Relaxed structures from a DFT study of these cases:
- a Si dangling bond (backed by two O and one Si) with P in place of the Si near the interface of SiO2 on Si(110)
- a Si dangling bond (backed by two O and one Si) near the interface of SiO2 on Si(110)

They can include metastable forms and reference structures, such as a clean host or a free molecule. Learned potentials proposed many of the starting structures, and made any amorphous part.

A periodic cell (H5O73PSi151, charge +2), relaxed in r2SCAN:
230
Lattice="10.8886 0 0 0 11.5491 0 -0.1241 0.8352 31.0585" pbc="T T T"
Si 1.525 4.099 0.515
Si 1.504 0.32 0.59
Si 7.935 2.156 0.606
Si 7.966 6.083 0.618
Si 2.918 2.2 0.749
Si 2.877 6.045 0.662
Si 1.44 7.901 0.653
Si 2.733 9.867 0.683
Si 6.628 0.211 0.821
Si 6.675 4.137 0.832
Si 6.687 8.043 0.841
Si 8.08 9.927 0.788
Si 9.506 2.204 2.417
Si 0.039 4.112 2.419
Si 9.521 6.045 2.436
Si 0.026 0.293 2.479
Si 0.005 7.953 2.539
Si 9.546 9.913 2.609
Si 4.075 6.048 2.685
Si 3.992 9.887 2.678
Si 5.353 0.243 2.755
Si 4.054 2.211 2.778
Si 5.412 4.113 2.769
Si 5.394 7.99 2.768
Si 8.193 2.189 4.431
Si 8.198 6.037 4.443
Si 1.297 0.286 4.493
Si 1.29 4.131 4.459
Si 2.665 6.037 4.546
Si 1.299 7.968 4.522
Si 8.191 9.895 4.546
Si 6.818 0.275 4.569
Si 2.647 2.2 4.61
Si 6.838 4.127 4.592
Si 6.831 7.976 4.596
Si 2.647 9.888 4.573
Si -0.024 0.266 6.446
Si 9.5 2.202 6.406
Si 10.86 4.118 6.414
Si 9.499 6.055 6.421
Si 5.433 0.27 6.477
Si 4.059 2.207 6.49
Si 5.441 4.117 6.485
Si 4.059 6.048 6.457
Si -0.025 7.961 6.466
Si 5.434 7.963 6.49
Si 4.056 9.903 6.469
Si 9.508 9.902 6.486
Si 8.146 2.19 8.347
Si 1.341 0.282 8.378
Si 6.774 0.278 8.404
Si 2.708 2.196 8.407
Si 1.335 4.13 8.353
Si 6.779 4.129 8.411
Si 2.711 6.041 8.383
Si 8.143 6.043 8.355
Si 1.342 7.977 8.393
Si 6.772 7.979 8.424
Si 2.712 9.892 8.405
Si 8.143 9.89 8.403
Si 4.054 2.206 10.336
Si 9.502 2.204 10.278
Si -0.019 4.12 10.283
Si 5.424 4.12 10.333
Si 4.057 6.056 10.319
Si 9.502 6.06 10.286
Si -0.012 7.969 10.324
Si 4.053 9.905 10.349
Si 9.507 9.902 10.322
Si -0.015 11.816 10.309
Si 5.422 11.817 10.331
Si 5.424 7.97 10.353
Si 8.144 2.195 12.204
Si 1.332 4.137 12.219
Si 2.702 6.05 12.236
Si 8.145 6.053 12.21
Si 8.159 9.896 12.249
Si 6.783 11.821 12.248
Si 2.691 2.193 12.251
Si 6.783 4.133 12.253
Si 1.333 7.982 12.273
Si 6.782 7.993 12.287
Si 2.702 9.896 12.284
Si 1.329 11.824 12.251
Si 9.515 2.202 14.109
Si -0.024 4.124 14.142
Si 4.079 6.074 14.147
Si 9.496 6.069 14.136
Si 4.07 2.192 14.155
Si 5.417 4.116 14.174
Si -0.023 7.977 14.209
Si 5.416 7.993 14.218
Si 4.033 9.911 14.242
Si 9.498 9.901 14.191
Si -0.021 11.82 14.183
Si 5.425 11.817 14.173
Si 8.212 2.205 16.044
Si 1.45 4.12 15.982
Si 2.711 6.074 16.04
Si 8.072 6.063 15.999
Si 2.766 2.17 16.095
Si 6.781 4.106 16.09
Si 8.082 9.896 16.073
Si 1.319 11.856 16.126
Si 6.788 11.859 16.086
Si 1.287 7.975 16.192
Si 6.7 7.996 16.204
Si 2.666 9.901 16.192
Si 9.489 5.961 17.843
Si 0.16 4.21 17.887
Si 4.109 2.186 18.041
Si 9.627 2.337 17.953
Si 5.44 4.118 18.049
Si 4.021 6.001 17.981
Si 9.412 9.96 17.994
Si 5.455 11.802 18.029
Si 10.687 7.966 18.073
Si -0.061 11.82 18.058
Si 5.287 7.944 18.171
Si 3.991 9.974 18.174
O 8.548 2.764 19.123
O 8.556 5.52 19.129
H 3.195 2.183 19.223
O 0.963 4.401 19.329
O 3.062 5.996 19.316
O 6.436 11.722 19.343
O 6.345 4.145 19.431
O 8.525 10.089 19.374
O 0.834 11.563 19.416
O 6.096 7.675 19.59
O 3.115 10.263 19.551
Si 7.936 4.142 19.731
Si 1.888 5.387 20.228
Si 7.426 10.854 20.283
P 0.123 7.944 20.434
Si 1.759 10.634 20.366
O 1.075 9.193 20.741
O 1.024 6.662 20.787
Si 6.1 8.185 21.125
O 6.635 9.713 21.105
O 8.322 4.115 21.268
O 8.095 11.892 21.317
O 2.47 4.59 21.485
O 1.932 11.42 21.747
O 4.613 8.213 21.778
O 6.981 7.204 22.079
O 3.025 2.123 22.302
O 4.919 3.979 22.344
Si 3.323 3.7 22.516
Si 8.733 4.609 22.733
Si 7.684 0.845 22.804
O 6.592 2.026 22.764
O 9.194 6.172 22.778
Si 2.062 0.98 22.928
O 9.967 3.731 23.263
Si 8.107 7.281 23.263
O 0.68 1.669 23.407
Si 6.067 3.427 23.366
Si 4.435 8.338 23.388
O 8.41 8.878 23.427
O 9.002 1.297 23.591
O 7.352 4.395 23.574
O 6.994 11.173 23.571
O 3.197 9.288 23.755
Si 10.203 2.292 23.974
O 4.112 6.862 23.992
O 5.815 8.92 24.022
O 2.914 4.031 24.055
Si 7.219 9.716 24.188
O 2.696 11.796 24.228
O 0.782 10.111 24.592
H 0.346 9.259 24.658
Si 2.382 10.285 24.742
O 5.336 3.279 24.814
O 7.836 6.852 24.823
Si 3.89 3.796 25.339
Si 3.605 6.697 25.526
O 10.148 2.533 25.583
O 2.002 6.96 25.618
O 7.593 9.92 25.749
O 10.292 7.169 25.91
O 9.082 4.886 26.117
O 3.993 5.231 26.091
Si 8.816 6.481 26.061
H 6.7 0.716 26.286
O 3.267 2.677 26.309
O 2.853 10.033 26.279
O 4.361 7.848 26.363
Si 9.471 3.442 26.735
Si 0.812 7.031 26.703
Si 6.772 10.889 26.773
Si 4.064 9.285 27.048
O 5.301 10.287 26.953
O 8.129 2.804 27.395
O 8.135 7.038 27.415
O 1.37 1.295 27.571
Si 2.647 2.268 27.725
O 0.889 5.748 27.659
O 1.027 8.295 27.677
O 10.47 3.582 28.008
O 7.473 10.85 28.235
O 9.861 12.014 28.337
O 2.175 3.61 28.512
O 9.689 9.407 28.502
O 3.731 1.467 28.632
Si 0.798 4.456 28.596
O 3.85 8.908 28.617
O 7.37 4.954 28.722
Si 0.536 12.111 28.736
O 5.933 2.828 28.849
Si 7.451 3.355 28.755
Si 7.413 6.554 28.764
Si 0.366 9.167 28.842
O 5.906 7.147 28.855
O 1.112 10.605 28.932
Si 8.931 10.791 28.87
Si 4.753 8 29.608
Si 4.807 2.043 29.682
O 8.304 2.912 30.081
O 0.559 4.869 30.149
O 8.291 6.994 30.076
O 0.662 1.324 30.17
O 0.485 8.486 30.308
O 3.761 6.997 30.416
O 5.525 0.877 30.548
O 8.86 10.885 30.484
O 5.502 8.991 30.646
H 3.557 10.713 30.606
O 4.026 3.029 30.707
H 5.58 5.022 30.77

A periodic cell (H5O73PSi151), relaxed in HSE06:
230
Lattice="10.8886 0 0 0 11.5491 0 -0.1241 0.8352 31.0585" pbc="T T T"
Si 1.529 4.098 0.548
Si 1.511 0.317 0.644
Si 7.931 2.167 0.654
Si 2.871 6.051 0.692
Si 7.96 6.088 0.65
Si 1.442 7.902 0.694
Si 2.731 9.869 0.738
Si 2.913 2.203 0.792
Si 8.061 9.932 0.82
Si 6.627 0.22 0.857
Si 6.677 4.139 0.872
Si 6.684 8.038 0.871
Si 0.033 4.12 2.445
Si 0.015 0.301 2.512
Si 9.508 2.204 2.453
Si 9.521 6.043 2.46
Si -0.005 7.961 2.566
Si 9.544 9.911 2.627
Si 4.075 6.043 2.711
Si 4 9.886 2.719
Si 5.349 0.253 2.787
Si 4.061 2.212 2.809
Si 5.407 4.125 2.804
Si 5.385 7.995 2.79
Si 1.298 0.284 4.519
Si 8.19 2.199 4.464
Si 1.291 4.13 4.482
Si 8.194 6.045 4.466
Si 1.301 7.966 4.542
Si 6.826 0.273 4.591
Si 2.639 2.21 4.63
Si 6.843 4.124 4.614
Si 2.657 6.046 4.566
Si 6.835 7.972 4.608
Si 2.638 9.899 4.598
Si 8.187 9.902 4.564
Si 9.506 2.198 6.427
Si 10.854 4.128 6.432
Si 9.503 6.052 6.434
Si 5.429 0.278 6.488
Si 10.859 0.277 6.463
Si 4.063 2.205 6.5
Si 5.437 4.125 6.498
Si 4.063 6.045 6.464
Si 5.43 7.971 6.497
Si 10.86 7.97 6.48
Si 4.062 9.9 6.48
Si 9.512 9.899 6.496
Si 1.351 0.274 8.38
Si 6.78 0.275 8.408
Si 2.707 2.203 8.411
Si 8.14 2.2 8.356
Si 1.344 4.125 8.357
Si 6.783 4.125 8.415
Si 2.711 6.048 8.388
Si 8.137 6.053 8.362
Si 1.352 7.972 8.393
Si 6.776 7.974 8.423
Si 2.712 9.898 8.41
Si 8.137 9.898 8.403
Si 4.062 2.2 10.33
Si 9.511 2.197 10.273
Si -0.022 4.128 10.278
Si 5.422 4.125 10.331
Si 4.065 6.051 10.314
Si 9.509 6.055 10.277
Si -0.01 7.974 10.318
Si 4.064 9.897 10.342
Si 9.516 9.895 10.31
Si -0.017 11.821 10.3
Si 5.421 11.823 10.328
Si 5.425 7.976 10.35
Si 2.687 2.198 12.233
Si 8.147 2.195 12.193
Si 1.337 4.132 12.206
Si 6.795 4.127 12.237
Si 2.703 6.053 12.227
Si 8.153 6.055 12.202
Si 8.165 9.896 12.234
Si 1.338 11.815 12.232
Si 6.796 11.811 12.233
Si 1.343 7.977 12.258
Si 6.793 7.984 12.272
Si 2.705 9.9 12.268
Si 4.081 2.183 14.122
Si 9.53 2.192 14.089
Si -0.02 4.125 14.125
Si 5.42 4.115 14.149
Si 4.089 6.069 14.129
Si 9.509 6.062 14.117
Si 5.429 11.819 14.148
Si -0.012 7.976 14.194
Si 5.423 7.994 14.202
Si 4.045 9.903 14.217
Si 9.507 9.888 14.167
Si -0.017 11.814 14.157
Si 8.222 2.2 16.018
Si 1.468 4.108 15.953
Si 6.803 4.098 16.047
Si 2.719 6.071 16.021
Si 8.086 6.063 15.981
Si 2.775 2.163 16.056
Si 8.091 9.896 16.051
Si 1.334 11.845 16.092
Si 6.799 11.85 16.057
Si 1.295 7.965 16.171
Si 6.71 7.988 16.182
Si 2.671 9.892 16.163
Si 0.175 4.211 17.849
Si 9.505 5.953 17.81
Si 9.652 2.331 17.914
Si 4.128 2.178 17.992
Si 5.465 4.103 17.993
Si 4.042 5.98 17.952
Si 9.425 9.951 17.96
Si -0.047 11.812 18.017
Si 5.46 11.792 17.993
Si 5.287 7.937 18.146
Si 10.708 7.96 18.07
Si 3.991 9.97 18.145
O 8.598 2.75 19.111
O 8.581 5.499 19.105
H 3.225 2.192 19.18
O 0.978 4.397 19.295
O 3.116 5.935 19.308
O 8.541 10.117 19.345
O 6.419 11.701 19.327
O 6.373 4.112 19.375
O 0.846 11.57 19.381
O 3.126 10.276 19.529
O 6.083 7.67 19.58
Si 7.958 4.123 19.688
Si 1.9 5.381 20.194
Si 1.755 10.626 20.327
Si 7.429 10.849 20.25
P 0.122 7.933 20.394
O 1.064 6.665 20.741
O 1.074 9.197 20.697
Si 6.114 8.178 21.108
O 6.665 9.696 21.084
O 8.3 4.103 21.24
O 8.071 11.889 21.306
O 2.447 4.58 21.474
O 1.905 11.41 21.722
O 4.637 8.215 21.784
O 6.988 7.201 22.075
O 2.971 2.114 22.293
O 4.888 3.938 22.331
Si 3.288 3.685 22.499
Si 8.702 4.583 22.705
Si 7.661 0.818 22.795
O 6.565 1.994 22.779
O 9.178 6.138 22.776
Si 2.019 0.959 22.906
O 9.921 3.694 23.251
Si 8.109 7.26 23.26
O 0.638 1.637 23.408
Si 6.038 3.402 23.352
Si 4.452 8.332 23.388
O 8.421 8.853 23.432
O 7.316 4.377 23.541
O 8.969 1.265 23.6
O 6.98 11.137 23.554
O 3.234 9.304 23.753
Si 10.165 2.267 23.976
O 2.896 4.017 24.043
O 4.087 6.869 23.992
O 5.835 8.882 24.037
Si 7.231 9.692 24.185
O 2.668 11.79 24.209
H 0.405 9.192 24.619
O 0.808 10.059 24.604
Si 2.402 10.279 24.739
O 5.314 3.272 24.803
O 7.849 6.836 24.825
Si 3.868 3.787 25.327
Si 3.586 6.697 25.526
O 10.11 2.525 25.582
O 1.986 6.961 25.638
O 7.616 9.92 25.735
O 10.284 7.149 25.943
O 9.064 4.875 26.133
O 3.974 5.225 26.069
Si 8.806 6.469 26.081
O 3.251 2.677 26.305
O 2.891 10.041 26.27
H 6.696 12.25 26.263
O 4.351 7.835 26.365
Si 0.805 7.035 26.735
Si 9.465 3.437 26.753
Si 6.794 10.88 26.765
O 5.335 10.256 26.949
Si 4.084 9.275 27.053
O 8.139 2.802 27.441
O 8.116 7.028 27.428
O 1.386 1.297 27.61
Si 2.658 2.276 27.739
O 0.897 5.764 27.696
O 1.018 8.305 27.694
O 10.492 3.594 27.996
O 7.506 10.866 28.213
O 9.883 12.017 28.382
O 2.187 3.626 28.502
O 9.702 9.42 28.529
O 3.76 1.494 28.63
Si 0.809 4.461 28.617
O 3.873 8.905 28.618
O 7.375 4.955 28.733
Si 7.459 3.36 28.802
Si 7.407 6.551 28.792
Si 0.558 12.111 28.781
O 5.941 2.843 28.889
O 5.9 7.137 28.874
Si 0.374 9.175 28.874
O 1.129 10.605 28.946
Si 8.941 10.799 28.898
Si 4.756 7.998 29.635
Si 4.809 2.061 29.716
O 8.308 2.928 30.124
O 8.281 6.987 30.099
O 0.689 1.315 30.208
O 0.575 4.855 30.167
O 0.497 8.503 30.334
O 3.75 7.013 30.436
O 8.823 10.88 30.499
O 5.523 0.898 30.578
O 4 3.032 30.723
O 5.514 8.989 30.657
H 3.549 10.705 30.656
H 5.586 5.029 30.805

A periodic cell (H5O73PSi151, charge +1, net moment 1 μB), relaxed in HSE06:
230
Lattice="10.8886 0 0 0 11.5491 0 -0.1241 0.8352 31.0585" pbc="T T T"
Si 1.514 0.315 0.644
Si 1.534 4.096 0.554
Si 7.932 2.166 0.655
Si 2.873 6.05 0.694
Si 7.962 6.085 0.654
Si 1.446 7.9 0.695
Si 2.733 9.868 0.736
Si 2.915 2.201 0.795
Si 8.064 9.93 0.823
Si 6.631 0.218 0.859
Si 6.679 4.137 0.873
Si 6.688 8.036 0.874
Si 0.035 4.119 2.447
Si 0.018 0.299 2.511
Si 9.513 2.202 2.453
Si 9.526 6.042 2.461
Si -0.002 7.959 2.566
Si 9.549 9.91 2.629
Si 4.079 6.041 2.711
Si 4.003 9.884 2.718
Si 5.352 0.251 2.788
Si 4.065 2.209 2.81
Si 5.409 4.123 2.805
Si 5.387 7.994 2.792
Si 1.302 0.282 4.517
Si 8.193 2.196 4.461
Si 1.295 4.128 4.482
Si 8.197 6.043 4.465
Si 1.306 7.965 4.542
Si 6.83 0.271 4.59
Si 2.641 2.208 4.63
Si 6.848 4.122 4.613
Si 2.66 6.045 4.565
Si 6.84 7.97 4.608
Si 2.641 9.897 4.596
Si 8.19 9.9 4.564
Si 9.51 2.196 6.423
Si 10.857 4.126 6.43
Si 9.507 6.05 6.431
Si -0.026 0.275 6.46
Si 5.432 0.276 6.485
Si 4.068 2.204 6.497
Si 5.44 4.124 6.495
Si 4.068 6.044 6.461
Si -0.026 7.968 6.479
Si 5.433 7.97 6.495
Si 4.067 9.898 6.477
Si 9.517 9.897 6.494
Si 1.356 0.273 8.375
Si 6.784 0.274 8.403
Si 2.71 2.201 8.407
Si 8.143 2.198 8.35
Si 1.348 4.124 8.352
Si 6.787 4.124 8.411
Si 2.714 6.046 8.383
Si 8.14 6.051 8.357
Si 1.358 7.97 8.39
Si 6.781 7.973 8.42
Si 2.716 9.896 8.405
Si 8.14 9.896 8.401
Si 4.066 2.199 10.325
Si 9.515 2.196 10.265
Si -0.018 4.126 10.273
Si 5.426 4.124 10.326
Si 4.071 6.049 10.307
Si 9.514 6.053 10.271
Si -0.009 7.972 10.314
Si 5.429 7.974 10.346
Si 4.069 9.896 10.335
Si 9.52 9.895 10.306
Si -0.013 11.82 10.294
Si 5.425 11.822 10.321
Si 2.691 2.197 12.228
Si 8.151 2.194 12.184
Si 1.342 4.13 12.199
Si 6.799 4.125 12.231
Si 2.708 6.05 12.219
Si 8.154 6.053 12.193
Si 8.166 9.895 12.228
Si 1.343 11.815 12.223
Si 6.8 11.811 12.225
Si 1.353 7.976 12.251
Si 6.798 7.983 12.268
Si 2.709 9.9 12.261
Si 4.083 2.182 14.118
Si 9.532 2.19 14.079
Si -0.016 4.12 14.118
Si 5.425 4.112 14.142
Si 4.098 6.067 14.117
Si 9.512 6.055 14.107
Si -0.011 11.816 14.147
Si 5.433 11.82 14.138
Si -0.023 7.975 14.178
Si 5.428 7.994 14.198
Si 4.053 9.904 14.206
Si 9.509 9.894 14.164
Si 1.472 4.101 15.947
Si 8.222 2.197 16.004
Si 6.803 4.09 16.044
Si 2.736 6.053 16.014
Si 8.077 6.061 15.962
Si 8.082 9.898 16.041
Si 2.787 2.162 16.06
Si 1.343 7.967 16.128
Si 1.336 11.851 16.083
Si 6.792 11.854 16.051
Si 6.707 7.987 16.186
Si 2.688 9.91 16.16
Si 0.181 4.191 17.842
Si 9.489 5.91 17.796
Si 9.635 2.334 17.905
Si 4.06 5.971 17.94
Si 10.625 7.97 17.916
Si 4.135 2.177 18
Si 5.478 4.097 17.995
Si 9.402 9.999 17.963
Si -0.042 11.836 18.005
Si 5.472 11.793 17.996
Si 4.004 9.97 18.142
Si 5.291 7.934 18.154
O 8.591 2.756 19.105
O 8.588 5.506 19.112
H 3.235 2.195 19.192
O 0.966 4.379 19.304
O 3.122 5.907 19.298
O 6.451 11.691 19.313
O 6.376 4.124 19.384
O 8.567 10.096 19.378
O 0.847 11.596 19.378
O 3.119 10.268 19.53
O 6.074 7.666 19.591
Si 7.959 4.125 19.699
Si 1.929 5.326 20.18
P 0.289 7.932 20.197
Si 1.773 10.682 20.317
Si 7.436 10.844 20.266
O 1.056 9.206 20.647
O 1.092 6.684 20.677
Si 6.098 8.178 21.122
O 6.659 9.693 21.083
O 8.327 4.104 21.24
O 8.078 11.888 21.312
O 2.431 4.588 21.498
O 1.883 11.401 21.734
O 4.619 8.223 21.788
O 6.972 7.199 22.083
O 2.953 2.11 22.276
O 4.877 3.934 22.326
Si 3.284 3.675 22.516
Si 8.704 4.596 22.71
Si 7.66 0.827 22.8
O 6.567 2.006 22.765
O 9.172 6.159 22.756
Si 2.007 0.966 22.92
Si 6.035 3.408 23.349
O 9.92 3.712 23.267
Si 8.091 7.262 23.275
O 0.627 1.646 23.405
Si 4.441 8.338 23.399
O 8.408 8.855 23.426
O 7.308 4.395 23.524
O 6.974 11.143 23.548
O 8.964 1.281 23.602
O 3.225 9.314 23.755
Si 10.159 2.28 23.99
O 4.076 6.871 23.992
O 5.831 8.887 24.032
O 2.892 3.999 24.054
Si 7.224 9.701 24.188
O 2.663 11.792 24.208
O 0.801 10.077 24.597
O 5.316 3.273 24.798
O 7.85 6.829 24.831
H 0.357 9.259 24.819
Si 2.394 10.283 24.753
Si 3.872 3.782 25.34
Si 3.584 6.697 25.531
O 10.112 2.527 25.591
O 1.985 6.953 25.644
O 7.614 9.929 25.733
O 10.285 7.154 25.944
O 9.069 4.875 26.134
O 3.979 5.225 26.066
Si 8.809 6.468 26.092
H 6.7 0.707 26.274
O 3.261 2.669 26.314
O 2.884 10.038 26.278
O 4.351 7.841 26.359
Si 0.804 7.03 26.743
Si 9.464 3.438 26.766
Si 6.793 10.885 26.772
O 5.331 10.262 26.937
Si 4.085 9.277 27.059
O 8.135 2.802 27.442
O 8.117 7.029 27.433
O 1.384 1.296 27.609
Si 2.658 2.272 27.748
O 0.89 5.76 27.702
O 1.018 8.307 27.691
O 10.49 3.591 28.007
O 7.504 10.855 28.218
O 9.881 12.014 28.381
O 2.187 3.626 28.502
O 9.703 9.416 28.529
O 3.756 1.487 28.638
Si 0.808 4.457 28.627
O 3.878 8.905 28.62
O 7.374 4.953 28.729
Si 7.454 3.359 28.804
Si 7.407 6.549 28.798
Si 0.556 12.11 28.782
O 5.936 2.841 28.886
O 5.9 7.137 28.873
Si 0.375 9.174 28.878
O 1.13 10.604 28.945
Si 8.941 10.795 28.902
Si 4.759 7.997 29.639
Si 4.809 2.058 29.721
O 8.305 2.927 30.124
O 8.282 6.983 30.102
O 0.689 1.315 30.208
O 0.578 4.853 30.175
O 0.501 8.5 30.335
O 3.751 7.011 30.436
O 8.827 10.876 30.502
O 5.527 0.897 30.58
O 4.002 3.031 30.726
O 5.517 8.986 30.661
H 3.553 10.703 30.656
H 5.589 5.028 30.807

A periodic cell (H5O73PSi151, charge +2), relaxed in HSE06:
230
Lattice="10.8886 0 0 0 11.5491 0 -0.1241 0.8352 31.0585" pbc="T T T"
Si 1.533 4.092 0.525
Si 1.517 0.312 0.618
Si 7.939 2.158 0.632
Si 7.967 6.082 0.631
Si 2.881 6.041 0.671
Si 1.448 7.897 0.671
Si 2.74 9.86 0.713
Si 6.629 0.216 0.841
Si 2.925 2.196 0.771
Si 8.071 9.927 0.799
Si 6.683 4.136 0.855
Si 6.687 8.037 0.854
Si 9.513 2.201 2.435
Si 0.042 4.11 2.426
Si 9.526 6.041 2.446
Si 0.028 0.289 2.495
Si 0.006 7.95 2.55
Si 9.549 9.91 2.613
Si 4.08 6.043 2.695
Si 4 9.884 2.701
Si 5.356 0.241 2.774
Si 4.064 2.211 2.794
Si 5.418 4.113 2.788
Si 5.396 7.986 2.781
Si 8.199 2.186 4.442
Si 8.205 6.034 4.45
Si 1.302 0.284 4.502
Si 1.294 4.13 4.463
Si 1.303 7.965 4.528
Si 8.197 9.891 4.55
Si 6.826 0.272 4.58
Si 2.65 2.198 4.619
Si 6.846 4.126 4.606
Si 2.669 6.034 4.552
Si 6.838 7.973 4.603
Si 2.65 9.885 4.587
Si 9.506 2.201 6.411
Si -0.023 4.115 6.416
Si 9.505 6.054 6.423
Si -0.019 0.263 6.451
Si 5.438 0.267 6.481
Si 4.065 2.206 6.493
Si 5.446 4.114 6.49
Si 4.064 6.047 6.458
Si -0.019 7.958 6.469
Si 5.44 7.96 6.493
Si 4.063 9.901 6.476
Si 9.514 9.9 6.487
Si 8.152 2.187 8.347
Si 1.347 0.28 8.377
Si 6.78 0.277 8.404
Si 2.714 2.192 8.406
Si 1.342 4.129 8.35
Si 6.785 4.127 8.412
Si 2.716 6.038 8.381
Si 8.149 6.04 8.353
Si 1.349 7.976 8.392
Si 6.778 7.977 8.424
Si 2.718 9.888 8.407
Si 8.148 9.886 8.401
Si 4.061 2.204 10.33
Si 9.508 2.202 10.273
Si -0.013 4.117 10.277
Si 5.429 4.116 10.328
Si 4.064 6.054 10.314
Si 9.509 6.059 10.28
Si -0.006 7.966 10.319
Si 4.06 9.903 10.346
Si 9.513 9.9 10.316
Si -0.01 11.812 10.304
Si 5.429 11.813 10.328
Si 5.431 7.966 10.35
Si 2.695 2.189 12.239
Si 8.149 2.191 12.195
Si 1.338 4.135 12.209
Si 6.79 4.132 12.242
Si 2.708 6.047 12.227
Si 8.151 6.05 12.198
Si 8.165 9.892 12.24
Si 1.335 11.82 12.24
Si 6.791 11.818 12.241
Si 1.34 7.98 12.265
Si 6.789 7.991 12.281
Si 2.709 9.892 12.276
Si 4.077 2.189 14.136
Si 9.525 2.198 14.094
Si -0.018 4.122 14.128
Si 4.086 6.073 14.135
Si 9.503 6.067 14.12
Si 5.421 4.113 14.156
Si -0.015 7.973 14.196
Si 5.424 7.99 14.209
Si 4.04 9.907 14.231
Si 9.504 9.896 14.179
Si -0.015 11.815 14.167
Si 5.431 11.813 14.16
Si 8.221 2.201 16.023
Si 1.463 4.116 15.961
Si 2.717 6.073 16.024
Si 8.075 6.062 15.974
Si 2.775 2.165 16.072
Si 6.795 4.101 16.06
Si 8.087 9.893 16.056
Si 1.329 11.852 16.103
Si 6.797 11.856 16.069
Si 1.291 7.972 16.178
Si 6.704 7.994 16.195
Si 2.669 9.896 16.175
Si 9.496 5.956 17.812
Si 9.643 2.338 17.926
Si 0.171 4.212 17.862
Si 4.124 2.182 18.01
Si 5.458 4.108 18.013
Si 4.035 5.987 17.96
Si 9.419 9.963 17.974
Si -0.05 11.82 18.03
Si 5.461 11.795 18.008
Si 10.687 7.963 18.053
Si 5.284 7.94 18.162
Si 3.991 9.973 18.157
O 8.575 2.761 19.1
O 8.565 5.508 19.093
H 3.213 2.189 19.191
O 0.968 4.406 19.302
O 3.091 5.952 19.299
O 6.434 11.706 19.322
O 6.365 4.127 19.389
O 8.54 10.109 19.353
O 0.846 11.572 19.384
O 3.119 10.276 19.53
O 6.084 7.674 19.583
Si 7.951 4.134 19.7
Si 1.898 5.38 20.206
Si 1.758 10.638 20.339
Si 7.431 10.853 20.264
P 0.132 7.939 20.405
O 1.055 6.673 20.741
O 1.073 9.197 20.688
Si 6.109 8.182 21.118
O 6.654 9.702 21.08
O 8.327 4.116 21.236
O 8.082 11.893 21.304
O 2.454 4.586 21.475
O 1.907 11.412 21.728
O 4.629 8.217 21.78
O 6.989 7.204 22.072
O 2.979 2.116 22.28
O 4.895 3.945 22.325
Si 3.299 3.686 22.502
Si 8.714 4.596 22.71
Si 7.67 0.829 22.795
O 6.579 2.008 22.762
O 9.185 6.154 22.769
Si 2.03 0.969 22.911
Si 6.047 3.411 23.346
O 9.932 3.707 23.253
Si 8.109 7.269 23.261
O 0.649 1.649 23.401
Si 4.448 8.338 23.388
O 8.417 8.862 23.427
O 7.324 4.39 23.531
O 6.984 11.149 23.549
O 8.981 1.275 23.593
O 3.225 9.305 23.749
Si 10.177 2.276 23.971
O 2.904 4.014 24.043
O 4.094 6.871 23.989
O 5.832 8.895 24.026
Si 7.229 9.704 24.181
O 2.679 11.796 24.208
H 0.388 9.223 24.649
O 0.805 10.082 24.599
Si 2.4 10.286 24.737
O 5.326 3.274 24.797
O 7.852 6.84 24.822
Si 3.882 3.789 25.324
Si 3.597 6.696 25.522
O 10.125 2.526 25.578
O 1.996 6.956 25.632
O 7.608 9.929 25.733
O 10.292 7.148 25.936
O 9.069 4.875 26.126
O 3.987 5.226 26.067
Si 8.814 6.469 26.071
H 6.689 0.712 26.274
O 3.266 2.678 26.305
O 2.887 10.041 26.269
O 4.357 7.837 26.364
Si 9.473 3.438 26.741
Si 0.814 7.03 26.724
Si 6.787 10.887 26.763
Si 4.082 9.277 27.046
O 5.331 10.261 26.959
O 8.145 2.802 27.429
O 8.127 7.025 27.422
O 1.394 1.29 27.6
Si 2.663 2.273 27.729
O 0.906 5.763 27.694
O 1.024 8.302 27.686
O 10.493 3.591 27.992
O 7.503 10.863 28.214
O 9.887 12.013 28.367
O 2.189 3.615 28.508
O 9.702 9.413 28.53
O 3.759 1.487 28.63
Si 0.813 4.455 28.602
O 3.87 8.902 28.616
O 7.382 4.952 28.748
Si 7.469 3.357 28.786
Si 7.416 6.549 28.779
Si 0.56 12.105 28.763
O 5.954 2.834 28.888
O 5.91 7.135 28.872
Si 0.377 9.169 28.86
Si 8.943 10.797 28.881
O 1.129 10.6 28.954
Si 4.759 7.994 29.616
Si 4.817 2.053 29.701
O 8.319 2.922 30.114
O 8.288 6.991 30.092
O 0.687 1.31 30.197
O 0.576 4.848 30.16
O 0.502 8.489 30.324
O 3.76 7.002 30.427
O 8.833 10.888 30.49
O 5.523 0.887 30.573
H 3.567 10.705 30.64
O 4.022 3.027 30.723
O 5.507 8.979 30.658
H 5.583 5.017 30.797
